Relaxed structures from a DFT study of Tl on In's site at the intrinsic stacking fault on (111) in InP (F-43m)

They can include metastable forms, forms that only their symmetry keeps from distorting, and reference structures, such as a clean host or a free molecule. Many lattices were held, and may come from another functional. Learned potentials proposed many of the starting structures, and made any amorphous part.

A periodic cell with the fault and a point defect at one site (95 In, 96 P and 1 Tl atoms), relaxed in r2SCAN:
192
Lattice="12.6145 -7.283 0 0 14.566 0 0 0 27.4822" pbc="T T T"
P 6.306 -3.642 2.565
P 10.512 -3.642 2.565
P -0.001 0 2.565
P 4.204 0 2.565
P 8.409 0 2.564
P 2.102 3.641 2.565
P 6.306 3.641 2.565
P 10.512 3.641 2.564
P -0.001 7.282 2.565
P 4.204 7.283 2.564
P 8.409 7.283 2.564
P 2.102 10.925 2.565
In 8.409 -4.855 3.422
In 2.102 -1.213 3.423
In 6.307 -1.214 3.423
In 10.511 -1.214 3.422
In 0 2.427 3.423
In 4.204 2.427 3.423
In 8.409 2.428 3.422
In 2.102 6.069 3.422
In 6.307 6.069 3.422
In 10.511 6.069 3.422
In -0.001 9.71 3.421
In 4.204 9.71 3.422
P 8.407 -4.855 5.997
P 12.613 -4.855 5.999
P 2.1 -1.213 5.999
P 6.305 -1.213 5.998
P 10.509 -1.213 5.997
P 4.202 2.427 5.999
P 8.408 2.428 5.997
P 12.612 2.426 5.997
P 2.1 6.069 5.998
P 6.306 6.07 5.997
P 10.51 6.069 5.998
P 4.202 9.71 5.997
In 10.509 -6.068 6.854
In 8.407 -2.427 6.856
In 12.611 -2.427 6.854
In 2.1 1.214 6.859
In 6.306 1.215 6.854
In 10.51 1.214 6.855
In 4.204 4.856 6.854
In 8.408 4.856 6.856
In 12.613 4.854 6.854
In 2.1 8.497 6.856
In 6.305 8.497 6.855
In 4.203 12.137 6.854
P 10.508 -6.068 9.428
P 8.408 -2.427 9.431
P 12.61 -2.426 9.428
P 2.1 1.214 9.434
P 6.307 1.215 9.428
P 10.51 1.214 9.43
P 4.205 4.857 9.428
P 8.407 4.856 9.43
P 12.612 4.853 9.428
P 2.1 8.497 9.43
P 6.305 8.497 9.43
P 4.203 12.136 9.429
In 6.306 -3.642 10.292
In 10.51 -3.641 10.293
In 4.206 -0.001 10.288
In 8.408 0 10.292
In 12.612 0.001 10.292
In 2.101 3.645 10.287
In 6.305 3.642 10.293
In 10.51 3.641 10.292
In 4.203 7.284 10.292
In 8.407 7.284 10.292
In 12.609 7.281 10.287
In 2.1 10.925 10.293
P 6.31 -3.644 12.873
P 10.512 -3.642 12.874
P 4.225 -0.012 12.866
P 8.413 -0.001 12.873
P 12.613 0.005 12.873
P 6.305 3.641 12.875
P 10.508 3.639 12.873
P 2.102 3.669 12.865
P 4.204 7.288 12.873
P 8.405 7.281 12.873
P 12.591 7.271 12.865
P 2.102 10.926 12.874
In 8.41 -2.428 13.735
In 12.61 -2.421 13.736
Tl 2.1 1.215 13.749
In 6.312 1.213 13.735
In 10.511 1.214 13.736
In 4.207 4.862 13.736
In 8.408 4.855 13.735
In 12.61 4.85 13.735
In 2.102 8.499 13.735
In 6.306 8.497 13.736
In 10.504 8.496 13.735
In 4.208 12.133 13.735
P 10.513 -6.069 16.316
P 4.207 -2.429 16.316
P 8.411 -2.428 16.316
P 6.309 1.215 16.316
P 10.513 1.214 16.317
P 0 4.856 16.317
P 4.207 4.856 16.317
P 8.411 4.856 16.316
P 2.103 8.497 16.316
P 6.308 8.497 16.317
P 0.001 12.138 16.317
P 2.103 1.214 16.356
In 6.309 -3.641 17.174
In 10.513 -3.641 17.173
In 4.214 -0.004 17.18
In 8.411 0 17.173
In 6.309 3.642 17.174
In 10.513 3.641 17.172
In 2.104 3.651 17.181
In 0.001 7.284 17.174
In 4.206 7.285 17.173
In 8.411 7.284 17.173
In 12.609 7.279 17.181
In 2.104 10.924 17.173
P 6.31 -3.642 19.749
P 10.514 -3.642 19.748
P 8.412 -0.001 19.748
P 6.309 3.641 19.749
P 10.514 3.641 19.748
P 0.002 7.283 19.749
P 4.207 7.283 19.748
P 8.411 7.282 19.748
P 2.104 10.924 19.748
P 4.21 -0.001 19.755
P 2.105 3.644 19.755
P 0 14.564 19.754
In 8.412 -4.856 20.606
In 2.105 -1.215 20.607
In 6.312 -1.216 20.61
In 10.515 -1.214 20.606
In 0.002 2.428 20.607
In 4.208 2.428 20.608
In 8.412 2.427 20.606
In 2.105 6.072 20.609
In 6.309 6.069 20.606
In 10.512 6.068 20.609
In 0.002 9.711 20.606
In 4.207 9.711 20.606
P 8.412 -4.856 23.181
P 2.104 -1.215 23.182
P 6.31 -1.215 23.184
P 10.515 -1.215 23.181
P 0.002 2.427 23.182
P 4.207 2.427 23.183
P 8.411 2.427 23.181
P 2.104 6.07 23.184
P 6.309 6.068 23.181
P 10.513 6.068 23.184
P 0.002 9.71 23.181
P 4.207 9.71 23.181
In 10.513 -6.07 24.04
In 4.207 -2.428 24.04
In 8.413 -2.429 24.04
In 2.105 1.213 24.04
In 6.31 1.213 24.04
In 10.514 1.213 24.039
In 0.002 4.854 24.04
In 4.207 4.855 24.04
In 8.411 4.854 24.04
In 2.105 8.498 24.04
In 6.309 8.496 24.039
In 0.002 12.137 24.04
P 10.513 -6.07 26.615
P 4.205 -2.428 26.615
P 8.411 -2.429 26.615
P 2.103 1.213 26.615
P 6.308 1.213 26.615
P 10.513 1.213 26.614
P 0.001 4.854 26.615
P 4.206 4.855 26.615
P 8.41 4.854 26.615
P 2.103 8.497 26.615
P 6.308 8.496 26.614
P 0.001 12.138 26.615
In 6.308 -3.642 27.472
In 10.513 -3.642 27.472
In 0.001 -0.001 27.472
In 4.206 0 27.472
In 8.411 -0.001 27.471
In 2.103 3.641 27.472
In 6.308 3.641 27.473
In 10.513 3.641 27.471
In 0.001 7.282 27.472
In 4.206 7.282 27.471
In 8.41 7.283 27.471
In 2.103 10.924 27.472

A periodic cell with the fault and a point defect at one site (95 In, 96 P and 1 Tl atoms), relaxed in r2SCAN:
192
Lattice="12.6145 -7.283 0 0 14.566 0 0 0 27.4822" pbc="T T T"
P 6.306 -3.641 2.564
P 10.512 -3.643 2.564
P 0.001 -0.001 2.565
P 4.205 0 2.564
P 8.41 -0.001 2.565
P 2.103 3.64 2.564
P 6.31 3.642 2.564
P 10.513 3.641 2.564
P 0.001 7.28 2.564
P 4.205 7.282 2.565
P 8.41 7.282 2.564
P 2.103 10.923 2.564
In 8.408 -4.855 3.42
In 2.103 -1.215 3.422
In 6.307 -1.214 3.423
In 10.512 -1.215 3.423
In 0.001 2.427 3.422
In 4.207 2.428 3.42
In 8.411 2.427 3.423
In 2.103 6.067 3.423
In 6.308 6.069 3.423
In 10.513 6.068 3.422
In 0.001 9.708 3.419
In 4.205 9.71 3.423
P 8.405 -4.854 5.994
P 2.101 -1.214 5.997
P 6.305 -1.213 5.998
P 10.511 -1.216 5.998
P -0.001 2.427 5.998
P 4.207 2.429 5.995
P 8.41 2.428 5.998
P 2.101 6.067 5.998
P 6.307 6.069 5.998
P 10.511 6.068 5.997
P -0.001 9.705 5.994
P 4.202 9.71 5.998
In 10.508 -6.068 6.849
In -0.001 12.134 6.849
In 4.203 -2.428 6.857
In 8.407 -2.428 6.856
In 2.105 1.215 6.851
In 6.308 1.215 6.856
In 10.511 1.211 6.856
In -0.001 4.854 6.857
In 4.205 4.855 6.856
In 8.409 4.855 6.857
In 2.101 8.495 6.856
In 6.305 8.497 6.856
P 10.487 -6.056 9.421
P 4.202 -2.427 9.432
P 8.404 -2.425 9.43
P 12.613 -2.429 9.432
P 2.123 1.226 9.422
P 6.31 1.216 9.43
P 10.51 1.209 9.43
P 12.613 4.828 9.421
P 4.207 4.857 9.431
P 8.409 4.856 9.432
P 2.1 8.492 9.43
P 6.301 8.499 9.431
In 6.304 -3.64 10.295
In 10.507 -3.636 10.294
In 4.21 0.001 10.294
In 8.408 0 10.294
In 12.613 -0.002 10.295
In 2.105 3.647 10.294
In 6.307 3.643 10.295
In 10.508 3.635 10.294
In 4.203 7.283 10.294
In 8.401 7.284 10.294
Tl 12.612 7.282 10.303
In 2.104 10.918 10.294
P 12.613 -7.282 12.911
P 6.306 -3.641 12.876
P 10.511 -3.64 12.875
P 4.204 0 12.875
P 8.408 0.001 12.875
P 12.613 0 12.876
P 2.101 3.643 12.876
P 6.306 3.642 12.876
P 10.51 3.641 12.875
P 4.203 7.284 12.875
P 8.408 7.283 12.875
P 2.102 10.925 12.875
In 10.504 -6.065 13.743
In 4.204 -2.428 13.737
In 8.408 -2.427 13.736
In 12.613 -2.427 13.737
In 2.108 1.218 13.743
In 6.306 1.214 13.736
In 10.51 1.214 13.736
In 12.613 4.848 13.742
In 4.204 4.856 13.737
In 8.409 4.856 13.737
In 2.101 8.497 13.736
In 6.305 8.497 13.736
P 10.51 -6.067 16.323
P 4.205 -2.427 16.318
P 8.41 -2.427 16.317
P 2.105 1.216 16.323
P 6.308 1.215 16.317
P 10.512 1.214 16.317
P 0 4.856 16.318
P 4.205 4.856 16.318
P 8.41 4.856 16.318
P 2.103 8.497 16.317
P 6.307 8.498 16.317
P 0 12.136 16.322
In 6.308 -3.641 17.174
In 10.512 -3.639 17.176
In 0.001 0.001 17.172
In 4.207 0 17.175
In 8.41 0.001 17.173
In 2.103 3.644 17.176
In 6.308 3.642 17.174
In 10.511 3.641 17.175
In 0 7.284 17.174
In 4.205 7.284 17.173
In 8.408 7.283 17.175
In 2.104 10.924 17.175
P 6.309 -3.641 19.749
P 0.002 0 19.748
P 8.411 0 19.748
P 6.309 3.642 19.749
P 10.513 3.641 19.75
P 0.002 7.283 19.749
P 4.206 7.283 19.748
P 8.41 7.283 19.75
P 2.105 10.924 19.75
P 10.514 -3.641 19.75
P 4.207 0 19.75
P 2.104 3.642 19.75
In 8.411 -4.855 20.606
In 2.104 -1.213 20.606
In 6.31 -1.214 20.606
In 10.514 -1.213 20.607
In 0.002 2.428 20.606
In 4.207 2.428 20.607
In 8.411 2.428 20.607
In 2.104 6.07 20.607
In 6.308 6.069 20.607
In 10.514 6.069 20.606
In 0.002 9.711 20.606
In 4.207 9.711 20.607
P 8.412 -4.856 23.182
P 2.104 -1.214 23.181
P 6.31 -1.214 23.182
P 10.515 -1.214 23.182
P 0.002 2.427 23.181
P 4.208 2.428 23.182
P 8.412 2.427 23.182
P 2.105 6.069 23.182
P 6.309 6.069 23.182
P 10.515 6.069 23.181
P 0.002 9.71 23.181
P 4.208 9.71 23.182
In 10.514 -6.069 24.039
In 4.207 -2.428 24.038
In 8.413 -2.428 24.039
In 2.105 1.214 24.039
In 6.31 1.213 24.039
In 10.514 1.214 24.039
In 0.002 4.854 24.038
In 4.207 4.855 24.04
In 8.413 4.855 24.038
In 2.105 8.497 24.039
In 6.31 8.496 24.039
In 0.002 12.138 24.039
P 10.514 -6.07 26.614
P 4.206 -2.428 26.613
P 8.412 -2.428 26.614
P 2.104 1.213 26.614
P 6.309 1.213 26.615
P 10.514 1.213 26.614
P 0.002 4.854 26.613
P 4.207 4.855 26.615
P 8.412 4.855 26.613
P 2.104 8.496 26.614
P 6.309 8.496 26.614
P 0.002 12.138 26.614
In 6.309 -3.642 27.471
In 10.514 -3.642 27.471
In 0.002 -0.001 27.472
In 4.207 -0.001 27.471
In 8.412 -0.001 27.472
In 2.104 3.641 27.471
In 6.31 3.641 27.471
In 10.514 3.641 27.471
In 0.002 7.282 27.471
In 4.207 7.282 27.472
In 8.412 7.282 27.471
In 2.104 10.924 27.471

A periodic cell with the fault and a point defect at one site (95 In, 96 P and 1 Tl atoms), relaxed in r2SCAN:
192
Lattice="12.6145 -7.283 0 0 14.566 0 0 0 27.4822" pbc="T T T"
P 6.308 -3.642 2.566
P 10.512 -3.641 2.566
P 0 0 2.566
P 4.204 0 2.566
P 8.409 0 2.564
P 2.102 3.642 2.566
P 6.306 3.641 2.566
P 10.512 3.642 2.566
P 0 7.284 2.566
P 4.204 7.283 2.564
P 8.409 7.283 2.566
P 2.102 10.925 2.566
In 8.41 -4.855 3.424
In 2.102 -1.214 3.424
In 6.307 -1.214 3.423
In 10.512 -1.213 3.423
In 0 2.428 3.424
In 4.204 2.428 3.424
In 8.409 2.428 3.423
In 2.102 6.07 3.423
In 6.307 6.069 3.423
In 10.512 6.069 3.424
In 0 9.711 3.424
In 4.205 9.711 3.423
P 8.41 -4.857 5.999
P 2.102 -1.215 5.999
P 6.307 -1.214 5.998
P 10.511 -1.215 5.998
P -0.001 2.427 5.999
P 4.204 2.426 5.999
P 8.409 2.427 5.998
P 2.102 6.068 5.998
P 6.306 6.069 5.998
P 10.511 6.068 5.999
P -0.001 9.71 5.999
P 4.204 9.709 5.998
In 10.512 -6.07 6.857
In 4.205 -2.429 6.855
In 8.409 -2.429 6.855
In 2.101 1.213 6.858
In 6.307 1.213 6.856
In 10.512 1.213 6.856
In -0.001 4.855 6.855
In 4.205 4.854 6.856
In 8.409 4.854 6.855
In 2.102 8.496 6.856
In 6.307 8.496 6.855
In 0 12.138 6.858
P 8.409 -2.429 9.43
P 2.102 1.212 9.432
P 6.308 1.213 9.43
P 10.512 1.211 9.43
P 0 4.854 9.429
P 4.205 4.854 9.43
P 8.409 4.853 9.429
P 2.102 8.494 9.43
P 6.307 8.496 9.43
P 10.512 8.495 9.432
P 0 12.137 9.432
P 4.206 12.136 9.43
In 6.308 -3.643 10.293
In 10.512 -3.642 10.291
In 4.206 -0.002 10.291
In 8.41 -0.001 10.292
In 2.103 3.641 10.291
In 6.307 3.64 10.293
In 10.511 3.639 10.291
In 0 7.281 10.293
In 4.205 7.281 10.292
In 8.409 7.281 10.291
In 2.104 10.922 10.291
In 0 14.564 10.296
P 6.308 -3.643 12.874
P 10.512 -3.641 12.871
P 0.001 -0.001 12.878
P 4.208 -0.003 12.871
P 8.41 -0.001 12.873
P 2.103 3.642 12.871
P 6.308 3.64 12.874
P 10.511 3.638 12.871
P 0.001 7.281 12.874
P 4.205 7.281 12.873
P 8.408 7.28 12.871
P 2.105 10.921 12.871
In 10.509 -6.069 13.727
In 8.41 -2.429 13.734
In 2.106 1.214 13.729
In 6.308 1.212 13.734
In 10.512 1.212 13.734
In 0.001 4.854 13.734
In 4.205 4.854 13.734
In 8.41 4.853 13.734
In 2.103 8.494 13.734
In 6.307 8.495 13.734
In 0.001 12.133 13.728
In 4.206 12.136 13.734
P 10.489 -6.056 16.306
P 4.206 -2.428 16.315
P 8.407 -2.425 16.315
P 2.123 1.225 16.308
P 6.312 1.215 16.315
P 10.513 1.209 16.315
P 0.002 4.854 16.315
P 4.21 4.857 16.315
P 8.412 4.855 16.315
P 2.104 8.492 16.315
P 6.304 8.498 16.315
P 0.001 12.112 16.307
In 6.308 -3.641 17.172
In 10.51 -3.635 17.173
In 4.211 0 17.172
In 8.411 0 17.173
In 2.107 3.645 17.172
In 6.31 3.642 17.172
In 10.511 3.635 17.172
In 0.002 7.281 17.172
In 4.206 7.282 17.173
In 8.404 7.282 17.173
Tl 12.612 7.282 17.185
In 2.108 10.919 17.172
P 6.308 -3.641 19.748
P 10.513 -3.64 19.748
P 4.207 0.001 19.748
P 8.411 0.001 19.748
P 2.104 3.643 19.748
P 6.308 3.642 19.748
P 10.513 3.642 19.748
P 0.001 7.284 19.748
P 4.206 7.284 19.748
P 8.41 7.284 19.748
P 2.104 10.925 19.748
P 0.002 0.001 19.787
In 8.411 -4.854 20.606
In 2.111 -1.217 20.614
In 6.309 -1.213 20.606
In 10.513 -1.212 20.606
In 0.001 2.437 20.614
In 4.206 2.428 20.606
In 8.41 2.428 20.606
In 2.103 6.071 20.606
In 6.308 6.069 20.607
In 10.507 6.066 20.614
In 0.001 9.712 20.606
In 4.207 9.711 20.606
P 8.41 -4.854 23.181
P 2.105 -1.214 23.188
P 6.308 -1.213 23.182
P 10.513 -1.212 23.182
P 0.001 2.432 23.189
P 4.206 2.429 23.181
P 8.41 2.429 23.182
P 2.103 6.071 23.182
P 6.308 6.07 23.182
P 10.511 6.069 23.189
P 0.001 9.712 23.181
P 4.206 9.712 23.182
In 10.512 -6.067 24.042
In 4.208 -2.427 24.043
In 8.411 -2.426 24.039
In 2.104 1.216 24.041
In 6.308 1.215 24.039
In 10.512 1.216 24.039
In 0.001 4.859 24.043
In 4.205 4.857 24.039
In 8.409 4.856 24.043
In 2.104 8.499 24.039
In 6.309 8.497 24.039
In 0.001 12.139 24.041
P 10.512 -6.068 26.616
P 4.206 -2.427 26.618
P 8.41 -2.427 26.614
P 2.103 1.215 26.616
P 6.307 1.215 26.615
P 10.512 1.215 26.615
P 0 4.858 26.618
P 4.205 4.856 26.614
P 8.409 4.856 26.618
P 2.103 8.498 26.615
P 6.308 8.498 26.614
P 0 12.139 26.616
In 6.309 -3.641 27.473
In 10.512 -3.64 27.473
In 0 0.001 27.473
In 4.205 0.001 27.473
In 8.41 0.001 27.471
In 2.103 3.643 27.473
In 6.306 3.642 27.473
In 10.512 3.642 27.473
In 0 7.286 27.474
In 4.205 7.284 27.471
In 8.41 7.284 27.473
In 2.103 10.925 27.473

A periodic cell with the fault and a point defect at one site (95 In, 96 P and 1 Tl atoms), relaxed in r2SCAN:
192
Lattice="12.6145 -7.283 0 0 14.566 0 0 0 27.4822" pbc="T T T"
P 12.613 -7.283 2.571
P 6.308 -3.64 2.567
P 10.513 -3.64 2.566
P 4.207 0 2.571
P 8.41 0.001 2.566
P 2.103 3.645 2.571
P 6.307 3.643 2.566
P 10.512 3.643 2.566
P 0 7.285 2.567
P 4.205 7.285 2.566
P 8.409 7.284 2.566
P 2.103 10.926 2.565
In 8.41 -4.854 3.424
In 2.103 -1.213 3.425
In 6.31 -1.213 3.427
In 10.513 -1.213 3.424
In 0 2.429 3.425
In 4.206 2.429 3.425
In 8.41 2.429 3.424
In 2.103 6.073 3.427
In 6.307 6.07 3.424
In 10.511 6.069 3.427
In 0 9.713 3.424
In 4.205 9.713 3.424
P 8.41 -4.855 5.999
P 2.103 -1.213 6
P 6.309 -1.213 6.002
P 10.513 -1.213 5.999
P 0 2.429 6
P 4.205 2.429 6.001
P 8.41 2.428 5.999
P 2.103 6.071 6.002
P 6.307 6.07 5.999
P 10.511 6.069 6.002
P 0 9.712 5.999
P 4.205 9.712 5.999
In 10.513 -6.069 6.858
In 4.206 -2.427 6.858
In 8.411 -2.428 6.858
In 2.103 1.214 6.857
In 6.308 1.215 6.858
In 10.513 1.215 6.857
In 0.001 4.857 6.858
In 4.206 4.856 6.858
In 8.409 4.855 6.858
In 2.103 8.499 6.858
In 6.308 8.498 6.857
In 0 12.139 6.858
P 10.513 -6.069 9.432
P 4.206 -2.428 9.432
P 8.411 -2.428 9.433
P 2.103 1.214 9.432
P 6.308 1.214 9.432
P 10.513 1.214 9.431
P 0.001 4.855 9.432
P 4.206 4.855 9.432
P 8.41 4.855 9.433
P 2.103 8.497 9.433
P 6.308 8.497 9.431
P 0.001 12.138 9.432
In 6.308 -3.642 10.294
In 10.513 -3.642 10.294
In 0.001 0 10.294
In 4.206 0 10.294
In 8.411 0 10.293
In 2.104 3.641 10.294
In 6.308 3.641 10.295
In 10.513 3.641 10.293
In 0.001 7.283 10.294
In 4.206 7.283 10.293
In 8.411 7.283 10.293
In 2.104 10.925 10.294
P 10.513 -3.643 12.875
P 0.001 -0.002 12.875
P 4.205 -0.002 12.874
P 8.41 -0.001 12.874
P 2.103 3.64 12.874
P 6.308 3.64 12.875
P 10.513 3.64 12.874
P 0 7.281 12.875
P 4.206 7.281 12.874
P 8.41 7.282 12.874
P 2.103 10.923 12.875
P 6.308 10.923 12.874
In 4.205 -2.429 13.734
In 8.409 -2.429 13.734
In 2.103 1.212 13.735
In 6.308 1.212 13.735
In 10.512 1.212 13.736
In 0 4.854 13.735
In 4.205 4.854 13.735
In 8.411 4.854 13.734
In 2.103 8.495 13.734
In 6.308 8.495 13.735
In 10.512 8.495 13.735
In 0 12.137 13.735
P 10.512 -6.07 16.315
P 8.408 -2.428 16.314
P 2.103 1.212 16.316
P 6.308 1.213 16.315
P 10.512 1.212 16.316
P 0 4.854 16.315
P 4.205 4.854 16.315
P 8.412 4.855 16.314
P 2.103 8.493 16.314
P 6.307 8.495 16.316
P 0.001 12.137 16.315
P 4.205 12.137 16.315
In 6.307 -3.643 17.172
In 10.51 -3.642 17.168
In 4.205 -0.001 17.171
In 8.41 -0.001 17.172
In 2.103 3.64 17.171
In 6.31 3.641 17.169
In 10.513 3.64 17.172
In 0 7.281 17.172
In 4.205 7.281 17.172
In 8.41 7.282 17.172
In 2.103 10.921 17.168
In 0 14.564 17.171
P 6.306 -3.642 19.747
P 10.508 -3.64 19.742
P 0 -0.001 19.746
P 4.205 -0.001 19.746
P 8.409 0 19.747
P 2.102 3.641 19.746
P 6.312 3.643 19.742
P 10.513 3.641 19.747
P 0 7.281 19.747
P 4.205 7.281 19.747
P 8.411 7.283 19.747
P 2.103 10.918 19.742
In 8.409 -4.855 20.605
In 12.61 -4.854 20.597
In 6.307 -1.215 20.605
In 10.511 -1.214 20.605
In 4.209 2.429 20.596
In 8.411 2.428 20.604
In 2.103 6.068 20.605
In 6.309 6.069 20.604
In 10.513 6.069 20.605
In 0 9.708 20.605
In 4.205 9.708 20.604
In 2.103 13.346 20.596
P 8.405 -4.853 23.18
P 12.589 -4.84 23.169
P 6.307 -1.214 23.181
P 10.508 -1.211 23.18
P 4.233 2.444 23.169
P 8.414 2.43 23.18
P 2.102 6.069 23.181
P 6.311 6.072 23.18
P 10.513 6.07 23.181
P 0 9.706 23.18
P 4.205 9.706 23.18
P 2.103 13.322 23.169
In 8.409 -2.427 24.039
In 12.611 -2.421 24.04
Tl 2.104 1.215 24.032
In 6.316 1.213 24.04
In 10.512 1.214 24.04
In 12.61 4.849 24.04
In 4.208 4.864 24.04
In 8.411 4.856 24.039
In 2.103 8.496 24.039
In 6.307 8.497 24.04
In 10.505 8.497 24.04
In 4.209 12.132 24.04
P 10.512 -6.068 26.615
P 4.205 -2.427 26.615
P 8.41 -2.427 26.615
P 2.103 1.215 26.641
P 6.308 1.214 26.615
P 10.512 1.215 26.615
P 0 4.857 26.615
P 4.205 4.857 26.615
P 8.41 4.856 26.615
P 2.103 8.498 26.615
P 6.307 8.498 26.615
P 0 12.139 26.615
In 6.308 -3.64 27.473
In 10.513 -3.64 27.472
In 4.209 -0.001 27.478
In 8.41 0.001 27.473
In 2.103 3.647 27.478
In 6.307 3.642 27.473
In 10.512 3.643 27.473
In 0 7.284 27.473
In 4.205 7.285 27.473
In 8.41 7.284 27.473
In 12.611 7.282 27.478
In 2.103 10.926 27.472

A periodic cell with the fault and a point defect at one site (95 In, 96 P and 1 Tl atoms), relaxed in r2SCAN:
192
Lattice="12.6145 -7.283 0 0 14.566 0 0 0 27.4822" pbc="T T T"
P 6.307 -3.641 2.566
P 10.512 -3.64 2.566
P 0 0.001 2.597
P 4.205 0 2.566
P 8.41 0 2.566
P 2.102 3.643 2.566
P 6.307 3.642 2.566
P 10.512 3.642 2.566
P 0 7.284 2.566
P 4.205 7.284 2.566
P 8.409 7.283 2.566
P 2.103 10.925 2.566
In 8.41 -4.855 3.424
In 2.107 -1.216 3.43
In 6.308 -1.213 3.424
In 10.512 -1.213 3.425
In 0 2.434 3.43
In 4.205 2.428 3.424
In 8.409 2.428 3.424
In 2.103 6.07 3.424
In 6.307 6.07 3.425
In 10.507 6.067 3.43
In 0 9.711 3.424
In 4.205 9.711 3.424
P 8.41 -4.855 5.999
P 2.105 -1.215 6.005
P 6.308 -1.213 6
P 10.512 -1.213 6
P 0 2.431 6.005
P 4.204 2.428 5.999
P 8.409 2.428 6
P 2.102 6.07 6
P 6.307 6.069 6
P 10.51 6.069 6.005
P 0 9.712 5.999
P 4.205 9.711 6
In 10.512 -6.068 6.859
In 4.207 -2.428 6.861
In 8.41 -2.427 6.858
In 2.102 1.215 6.859
In 6.307 1.214 6.858
In 10.512 1.215 6.858
In 0 4.859 6.861
In 4.205 4.856 6.858
In 8.407 4.855 6.861
In 2.102 8.498 6.858
In 6.308 8.497 6.858
In 0 12.139 6.859
P 10.512 -6.068 9.433
P 4.206 -2.428 9.435
P 8.41 -2.427 9.432
P 2.103 1.215 9.433
P 6.307 1.214 9.432
P 10.512 1.215 9.432
P 0 4.857 9.435
P 4.204 4.856 9.432
P 8.408 4.855 9.435
P 2.102 8.498 9.432
P 6.307 8.498 9.432
P 0 12.139 9.433
In 6.308 -3.641 10.296
In 10.512 -3.64 10.295
In 0 0.001 10.295
In 4.205 0.001 10.295
In 8.41 0.001 10.294
In 2.103 3.642 10.295
In 6.306 3.642 10.296
In 10.512 3.642 10.295
In 0 7.285 10.296
In 4.205 7.284 10.294
In 8.41 7.284 10.295
In 2.103 10.925 10.295
P 6.307 -3.641 12.876
P 10.512 -3.641 12.875
P 0 0.001 12.876
P 4.205 0.001 12.875
P 8.409 0.001 12.875
P 2.102 3.642 12.875
P 6.307 3.642 12.876
P 10.512 3.642 12.875
P 0 7.284 12.876
P 4.205 7.284 12.875
P 8.409 7.284 12.875
P 2.102 10.925 12.875
In 10.512 -6.069 13.736
In 4.204 -2.427 13.735
In 8.41 -2.427 13.736
In 2.102 1.214 13.736
In 6.307 1.214 13.736
In 10.511 1.215 13.736
In 0 4.856 13.735
In 4.204 4.856 13.736
In 8.409 4.856 13.735
In 2.102 8.497 13.736
In 6.307 8.497 13.736
In 0 12.139 13.736
P 10.512 -6.069 16.316
P 4.204 -2.427 16.316
P 8.41 -2.427 16.317
P 2.102 1.214 16.316
P 6.307 1.214 16.317
P 10.512 1.214 16.317
P 0 4.855 16.315
P 4.205 4.856 16.317
P 8.41 4.856 16.315
P 2.103 8.497 16.317
P 6.307 8.497 16.317
P 0 12.139 16.316
In 6.307 -3.641 17.171
In 10.512 -3.641 17.172
In 0 0.001 17.173
In 4.205 0.001 17.172
In 8.41 0.001 17.173
In 2.102 3.642 17.172
In 6.308 3.642 17.171
In 10.512 3.642 17.172
In 0 7.283 17.171
In 4.205 7.284 17.173
In 8.41 7.283 17.172
In 2.103 10.925 17.172
P 6.306 -3.64 19.746
P 10.512 -3.641 19.747
P 0 0 19.748
P 4.205 0 19.747
P 8.41 0 19.748
P 2.103 3.642 19.747
P 6.309 3.643 19.746
P 10.512 3.642 19.747
P 0 7.281 19.746
P 4.205 7.283 19.748
P 8.41 7.284 19.747
P 2.102 10.925 19.747
In 8.408 -4.854 20.602
In 2.102 -1.213 20.605
In 6.307 -1.213 20.605
In 10.512 -1.214 20.605
In 0 2.428 20.605
In 4.207 2.429 20.602
In 8.41 2.428 20.605
In 2.103 6.069 20.605
In 6.308 6.07 20.605
In 10.512 6.07 20.605
In 0 9.709 20.601
In 4.204 9.711 20.605
P 8.406 -4.853 23.176
P 2.102 -1.213 23.18
P 6.306 -1.213 23.18
P 10.512 -1.215 23.18
P 0 2.428 23.18
P 4.209 2.43 23.176
P 8.411 2.429 23.18
P 2.103 6.068 23.18
P 6.308 6.07 23.18
P 10.512 6.07 23.18
P 0 9.706 23.176
P 4.204 9.712 23.18
In 10.508 -6.066 24.032
In 4.204 -2.427 24.039
In 8.409 -2.426 24.038
In 2.106 1.217 24.032
In 6.309 1.215 24.038
In 10.512 1.213 24.038
In 0 4.855 24.039
In 4.206 4.856 24.038
In 8.411 4.856 24.039
In 2.103 8.496 24.038
In 6.306 8.498 24.038
In 0 12.134 24.031
P 10.487 -6.054 26.604
P 4.204 -2.427 26.614
P 8.406 -2.424 26.613
P 2.127 1.228 26.604
P 6.311 1.217 26.613
P 10.512 1.209 26.613
P 0 4.855 26.614
P 4.209 4.858 26.613
P 8.41 4.856 26.614
P 2.102 8.493 26.613
P 6.303 8.499 26.613
P 0 12.11 26.603
In 6.306 -3.64 27.473
In 10.509 -3.634 27.473
Tl 0 0.001 27.472
In 4.212 0 27.473
In 8.41 0.001 27.472
In 2.106 3.648 27.473
In 6.308 3.643 27.473
In 10.508 3.636 27.473
In 0 7.282 27.473
In 4.205 7.283 27.472
In 8.402 7.283 27.473
In 2.106 10.919 27.473
